Relaxed structures: Pnma Mg2SiO4(010) on P-4m2 HgCdTe2(100) [zincblende (110)]

2 cells of Mg2SiO4(010) on 3 of HgCdTe2(100), with [001] along [010]; the film is strained by −2.8% and −2.8% in the plane and +1.9% along its normal. The learned potential PET-MAD placed the film on the substrate, for up to three pairs of terminations. DFT then relaxed up to 6 Å on each side of the interface, with the rest of the substrate held and the rest of the film rigid, and the same atoms of each slab alone.

The strained slab of Pnma Mg2SiO4(010) alone (56 Mg, 112 O and 28 Si atoms), relaxed in r2SCAN+rVV10:
196
Lattice="4.6089 0 0 0 19.6655 0 0 0 34.56" pbc="T T F"
O 2.141 4.518 6.787
O 2.141 14.351 6.787
Mg 3.158 2.679 6.933
Mg 3.158 12.512 6.933
O 2.901 0.673 7.079
O 2.901 10.506 7.078
O 2.64 7.713 7.882
O 2.64 17.546 7.882
Si 3.27 9.214 8.048
Si 3.27 19.047 8.049
O 4.377 4.049 8.089
O 4.378 13.882 8.089
Si 1.381 4.139 8.151
Mg 3.374 5.957 8.207
O 0.247 9.125 8.177
Si 1.381 13.971 8.15
Mg 3.374 15.79 8.207
O 0.247 18.958 8.177
O 1.977 2.653 8.467
O 1.977 12.486 8.467
Mg 1.205 0.907 8.561
Mg 1.205 10.74 8.561
O 2.06 4.965 9.402
O 2.06 14.798 9.402
Mg 1.248 8.043 9.492
O 2.525 9.649 9.504
Mg 1.248 17.876 9.493
O 2.524 19.482 9.504
Mg 3.384 3.315 9.769
Mg 3.384 13.147 9.769
O 4.461 6.506 9.882
O 4.461 16.338 9.882
O 0.035 1.636 9.975
O 0.035 11.468 9.975
Mg 3.381 0.478 11.212
Si 0.766 2.338 11.246
O 2.365 2.373 11.243
O 0.078 3.837 11.222
Mg 1.2 5.47 11.243
O 2.211 7.251 11.181
Si 3.817 7.252 11.195
O 4.544 8.712 11.2
Mg 3.381 10.31 11.212
Si 0.766 12.171 11.246
O 2.365 12.206 11.243
O 0.078 13.67 11.222
Mg 1.2 15.303 11.243
O 2.211 17.084 11.181
Si 3.817 17.085 11.195
O 4.544 18.545 11.2
O 0.101 1.639 12.542
O 4.468 6.554 12.541
O 0.101 11.472 12.542
O 4.468 16.387 12.541
Mg 3.436 3.253 12.742
Mg 1.132 8.17 12.742
Mg 3.436 13.086 12.742
Mg 1.132 18.003 12.742
O 2.163 4.871 12.942
O 2.405 9.787 12.941
O 2.163 14.703 12.942
O 2.405 19.619 12.941
Mg 1.068 1.062 14.255
O 2.175 2.703 14.256
Si 1.475 4.189 14.255
O 4.483 4.155 14.255
Mg 3.5 5.979 14.255
O 2.393 7.619 14.256
O 0.085 9.07 14.255
Si 3.094 9.105 14.255
Mg 1.068 10.895 14.255
O 2.175 12.536 14.256
Si 1.475 14.021 14.255
O 4.483 13.988 14.255
Mg 3.5 15.812 14.255
O 2.393 17.452 14.256
O 0.085 18.903 14.255
Si 3.094 18.937 14.255
O 2.162 4.87 15.57
O 2.407 9.786 15.57
O 2.162 14.703 15.57
O 2.407 19.619 15.57
Mg 3.436 3.255 15.77
Mg 1.133 8.171 15.77
Mg 3.436 13.087 15.77
Mg 1.133 18.004 15.77
O 0.102 1.639 15.969
O 4.466 6.555 15.968
O 0.102 11.471 15.969
O 4.466 16.388 15.968
Mg 3.372 0.53 17.284
Si 0.789 2.321 17.284
O 2.389 2.355 17.284
O 0.088 3.806 17.284
Mg 1.198 5.446 17.284
Si 3.78 7.236 17.284
O 2.179 7.27 17.284
O 4.48 8.722 17.284
Mg 3.372 10.363 17.284
Si 0.789 12.153 17.284
O 2.389 12.188 17.284
O 0.088 13.639 17.284
Mg 1.198 15.278 17.284
O 2.179 17.103 17.284
Si 3.78 17.069 17.284
O 4.48 18.555 17.284
O 0.101 1.639 18.598
O 4.468 6.554 18.598
O 0.101 11.472 18.598
O 4.468 16.387 18.598
Mg 3.436 3.253 18.799
Mg 1.132 8.17 18.798
Mg 3.436 13.086 18.799
Mg 1.132 18.003 18.798
O 2.163 4.871 18.999
O 2.405 9.787 18.998
O 2.163 14.703 18.999
O 2.405 19.619 18.998
Mg 1.068 1.062 20.312
O 2.175 2.703 20.313
Si 1.475 4.189 20.312
O 4.483 4.155 20.312
Mg 3.5 5.979 20.312
O 2.393 7.619 20.313
O 0.085 9.07 20.312
Si 3.094 9.105 20.312
Mg 1.068 10.895 20.312
O 2.175 12.536 20.313
Si 1.475 14.021 20.312
O 4.483 13.988 20.312
Mg 3.5 15.812 20.312
O 2.393 17.452 20.313
O 0.085 18.903 20.312
Si 3.094 18.937 20.312
O 2.162 4.87 21.627
O 2.407 9.786 21.627
O 2.162 14.703 21.627
O 2.407 19.619 21.627
Mg 3.436 3.255 21.827
Mg 1.133 8.171 21.827
Mg 3.436 13.087 21.827
Mg 1.133 18.004 21.827
O 0.102 1.639 22.026
O 4.466 6.555 22.025
O 0.102 11.471 22.026
O 4.466 16.388 22.025
Si 0.771 2.337 23.321
O 2.369 2.373 23.316
O 0.085 3.834 23.339
Mg 1.198 5.474 23.333
Si 0.771 12.17 23.321
O 2.369 12.205 23.316
O 0.085 13.667 23.339
Mg 1.198 15.307 23.333
Mg 3.38 0.48 23.363
O 2.209 7.252 23.378
Si 3.814 7.253 23.372
O 4.539 8.712 23.359
Mg 3.38 10.312 23.363
O 2.209 17.084 23.378
Si 3.814 17.086 23.372
O 4.539 18.545 23.359
O 0.037 1.636 24.588
O 0.037 11.469 24.588
O 4.46 6.51 24.682
O 4.46 16.343 24.682
Mg 3.384 3.319 24.793
Mg 3.384 13.152 24.793
Mg 1.247 8.047 25.074
O 2.521 9.655 25.055
Mg 1.247 17.88 25.074
O 2.521 19.487 25.055
O 2.061 4.965 25.152
O 2.061 14.798 25.152
Mg 1.206 0.917 26.008
Mg 1.206 10.75 26.008
O 1.977 2.657 26.097
O 1.977 12.49 26.097
Si 1.381 4.144 26.406
Mg 3.369 5.958 26.363
O 0.248 9.134 26.388
Si 1.381 13.977 26.406
Mg 3.369 15.791 26.363
O 0.248 18.966 26.388
O 4.377 4.056 26.467
Si 3.271 9.22 26.511
O 4.377 13.888 26.467
Si 3.271 19.052 26.511
O 2.643 7.72 26.675
O 2.643 17.553 26.675
O 2.899 0.678 27.478
O 2.899 10.51 27.478
Mg 3.16 2.686 27.624
Mg 3.16 12.518 27.624
O 2.148 4.535 27.761
O 2.148 14.368 27.761

The interface (15 Cd, 15 Hg, 56 Mg, 112 O, 28 Si and 30 Te atoms), relaxed in r2SCAN+rVV10:
256
Lattice="4.6089 0 0 0 19.6655 0 0 0 57.6" pbc="T T F"
Te 0.003 1.51 6.814
Te 0.003 8.066 6.814
Te 0.003 14.621 6.814
Cd 2.307 2.846 7.635
Cd 2.307 9.401 7.635
Cd 2.307 15.956 7.635
Hg 0.003 0.12 9.238
Hg 0.003 6.675 9.238
Hg 0.003 13.23 9.238
Te 2.305 4.975 9.406
Te 2.305 11.53 9.406
Te 2.305 18.086 9.406
Te 0 1.646 11.66
Cd 2.304 3.278 11.66
Te 0 8.201 11.66
Cd 2.304 9.833 11.66
Te 0 14.756 11.66
Cd 2.304 16.388 11.66
Hg 0 0 13.964
Te 2.304 4.909 13.964
Hg 0 6.555 13.964
Te 2.304 11.464 13.964
Hg 0 13.11 13.964
Te 2.304 18.02 13.964
Te 0 1.646 16.269
Cd 2.304 3.278 16.269
Te 0 8.201 16.269
Cd 2.304 9.833 16.269
Te 0 14.756 16.269
Cd 2.304 16.388 16.269
Hg 0 0 18.573
Te 2.304 4.909 18.573
Hg 0 6.555 18.573
Te 2.304 11.464 18.573
Hg 0 13.11 18.573
Te 2.304 18.02 18.573
Te 0 1.646 20.878
Cd 2.304 3.278 20.878
Te 0 8.201 20.878
Cd 2.304 9.833 20.878
Te 0 14.756 20.878
Cd 2.304 16.388 20.878
Hg 0 0 23.182
Te 2.304 4.909 23.182
Hg 0 6.555 23.182
Te 2.304 11.464 23.182
Hg 0 13.11 23.182
Te 2.304 18.02 23.182
Te 0.027 15.049 25.258
Cd 2.36 3.186 25.406
Te 0.059 1.594 25.47
Cd 2.22 9.771 25.505
Te 4.55 8.079 25.683
Cd 2.336 16.66 25.67
Hg 4.523 12.808 26.809
Hg 0.076 19.281 27.482
Te 2.244 11.588 27.727
Te 2.504 4.515 27.835
Hg 0.299 6.339 27.815
Te 2.392 17.945 28.118
Mg 1.154 2.844 29.593
O 0.005 1.219 29.846
Mg 1.027 13.248 29.919
O 0.334 5.967 29.985
O 4.559 11.267 29.969
O 0.709 15.31 30.104
O 0.43 18.06 30.97
Si 3.879 1.935 31.109
O 2.27 1.963 31.058
O 4.528 3.451 31.087
Si 0.955 6.939 31.139
O 0.339 8.432 31.117
Si 1.077 16.562 31.111
O 2.541 6.879 31.207
O 2.198 11.947 31.203
O 2.66 16.669 31.248
Mg 1.219 0.114 31.301
Mg 1.178 10.12 31.322
Si 3.804 11.823 31.266
Mg 3.595 5.222 31.368
O 4.421 13.322 31.429
Mg 3.63 15.045 31.556
O 4.548 1.288 32.458
O 0.249 6.287 32.515
Mg 3.573 7.915 32.575
O 4.5 11.109 32.571
O 0.33 16.115 32.556
Mg 3.67 17.717 32.565
Mg 1.231 2.906 32.685
Mg 1.197 12.716 32.813
O 2.517 4.497 32.919
O 2.273 9.505 32.943
O 2.316 19.305 32.921
O 2.478 14.35 33
O 2.495 2.337 34.225
O 0.189 3.796 34.211
Si 3.195 3.829 34.245
Mg 1.173 5.681 34.206
O 2.327 7.281 34.222
O 0.008 8.726 34.233
Si 1.608 8.752 34.234
O 2.362 17.108 34.234
O 0.038 18.58 34.199
Si 1.643 18.571 34.227
Mg 3.637 0.713 34.255
Mg 3.612 10.525 34.294
O 2.499 12.164 34.273
O 0.187 13.638 34.281
Si 3.2 13.651 34.277
Mg 1.209 15.499 34.253
O 2.529 4.524 35.564
O 2.287 9.441 35.564
O 2.529 14.357 35.564
O 2.287 19.274 35.564
Mg 1.255 2.91 35.764
Mg 3.561 7.826 35.764
Mg 1.255 12.742 35.764
Mg 3.561 17.659 35.764
O 4.591 1.292 35.965
O 0.225 6.209 35.963
O 4.591 11.125 35.965
O 0.225 16.042 35.963
Mg 1.319 0.184 37.278
O 2.303 2.008 37.278
Si 3.903 1.974 37.278
O 4.603 3.46 37.279
Mg 3.496 5.101 37.278
Si 0.913 6.891 37.277
O 2.513 6.925 37.278
O 0.212 8.377 37.278
Mg 1.319 10.017 37.278
O 2.303 11.841 37.278
Si 3.903 11.807 37.278
O 4.603 13.293 37.279
Mg 3.496 14.934 37.278
Si 0.913 16.724 37.277
O 2.513 16.758 37.278
O 0.212 18.209 37.278
O 4.59 1.293 38.593
O 0.227 6.209 38.593
O 4.59 11.126 38.593
O 0.227 16.042 38.593
Mg 1.256 2.908 38.792
Mg 3.561 7.824 38.792
Mg 1.256 12.741 38.792
Mg 3.561 17.657 38.792
O 2.531 4.524 38.992
O 2.286 9.441 38.991
O 2.531 14.357 38.992
O 2.286 19.273 38.991
Mg 3.626 0.718 40.307
O 2.517 2.357 40.306
O 0.208 3.808 40.307
Si 3.217 3.842 40.307
Mg 1.191 5.633 40.307
O 2.3 7.274 40.306
O 4.608 8.726 40.307
Si 1.599 8.759 40.306
Mg 3.626 10.55 40.307
O 2.517 12.189 40.306
O 0.208 13.64 40.307
Si 3.217 13.675 40.307
Mg 1.191 15.466 40.307
O 2.3 17.106 40.306
Si 1.599 18.592 40.306
O 4.608 18.558 40.307
O 2.529 4.524 41.621
O 2.287 9.441 41.621
O 2.529 14.357 41.621
O 2.287 19.274 41.621
Mg 1.255 2.91 41.821
Mg 3.561 7.826 41.821
Mg 1.255 12.742 41.821
Mg 3.561 17.659 41.821
O 4.591 1.292 42.021
O 0.225 6.209 42.02
O 4.591 11.125 42.021
O 0.225 16.042 42.02
Mg 1.319 0.184 43.334
O 2.303 2.008 43.335
Si 3.903 1.974 43.335
O 4.603 3.46 43.335
Mg 3.496 5.101 43.335
Si 0.913 6.891 43.334
O 2.513 6.925 43.335
O 0.212 8.377 43.335
Mg 1.319 10.017 43.334
O 2.303 11.841 43.335
Si 3.903 11.807 43.335
O 4.603 13.293 43.335
Mg 3.496 14.934 43.335
Si 0.913 16.724 43.334
O 2.513 16.758 43.335
O 0.212 18.209 43.335
O 4.59 1.293 44.65
O 0.227 6.209 44.649
O 4.59 11.126 44.65
O 0.227 16.042 44.649
Mg 1.256 2.908 44.849
Mg 3.561 7.824 44.849
Mg 1.256 12.741 44.849
Mg 3.561 17.657 44.849
O 2.531 4.524 45.049
O 2.286 9.441 45.048
O 2.531 14.357 45.049
O 2.286 19.273 45.048
O 0.188 3.79 46.339
Si 3.2 3.826 46.343
O 0.188 13.623 46.339
Si 3.2 13.659 46.343
Mg 3.627 0.689 46.356
O 2.513 2.329 46.361
Mg 1.2 5.683 46.385
O 2.359 7.284 46.382
O 0.029 8.744 46.401
Si 1.634 8.742 46.395
Mg 3.627 10.521 46.356
O 2.513 12.161 46.361
Mg 1.2 15.516 46.385
O 2.359 17.116 46.382
O 0.029 18.577 46.401
Si 1.634 18.575 46.395
O 2.466 4.527 47.61
O 2.466 14.359 47.61
O 2.28 9.486 47.705
O 2.28 19.318 47.705
Mg 1.204 2.844 47.816
Mg 1.204 12.676 47.816
O 0.341 6.341 48.078
Mg 3.676 7.948 48.096
O 0.341 16.174 48.078
Mg 3.676 17.781 48.096
O 4.49 1.198 48.174
O 4.49 11.03 48.174
Mg 3.634 5.246 49.031
Mg 3.634 15.079 49.031
O 4.405 3.506 49.12
O 4.405 13.339 49.12
Mg 1.188 0.205 49.386
Si 3.809 2.019 49.429
O 2.676 6.862 49.411
Mg 1.188 10.038 49.386
Si 3.809 11.852 49.429
O 2.676 16.695 49.411
O 2.196 2.107 49.49
Si 1.09 6.776 49.533
O 2.196 11.94 49.49
Si 1.09 16.609 49.533
O 0.462 8.275 49.697
O 0.462 18.108 49.697
O 0.719 5.485 50.501
O 0.719 15.318 50.501
Mg 0.979 3.477 50.647
Mg 0.979 13.31 50.647
O 4.577 1.628 50.784
O 4.577 11.46 50.784
